Relaxed crystal structures

Cs2AuSn (F-43m), no spin, relaxed in r2SCAN:
{"group": "F-43m", "cell": {"a": 14.973}, "sites": [["Sn", "16e", 0.9295, 0.9295, 0.9295], ["Cs", "16e", 0.1519, 0.1519, 0.1519], ["Cs", "16e", 0.6233, 0.6233, 0.6233], ["Au", "16e", 0.3854, 0.3854, 0.3854]]}

Cs2PtSn (Cmcm), no spin, relaxed in r2SCAN:
{"group": "Cmcm", "cell": {"a": 11.976, "b": 7.472, "c": 7.945}, "sites": [["Cs", "8g", 0.1621, 0.7147, 0.25], ["Pt", "4a", 0, 0, 0], ["Sn", "4c", 0, 0.2159, 0.25]]}

Cs2BeSn (Cmcm), no spin, relaxed in r2SCAN:
{"group": "Cmcm", "cell": {"a": 12.034, "b": 7.895, "c": 6.973}, "sites": [["Cs", "8g", 0.163, 0.6634, 0.25], ["Be", "4a", 0, 0, 0], ["Sn", "4c", 0, 0.2032, 0.25]]}

Cs2HgSn (Cmcm), no spin, relaxed in r2SCAN:
{"group": "Cmcm", "cell": {"a": 12.068, "b": 8.511, "c": 7.271}, "sites": [["Cs", "8g", 0.1661, 0.6624, 0.25], ["Hg", "4a", 0, 0, 0], ["Sn", "4c", 0, 0.2453, 0.25]]}
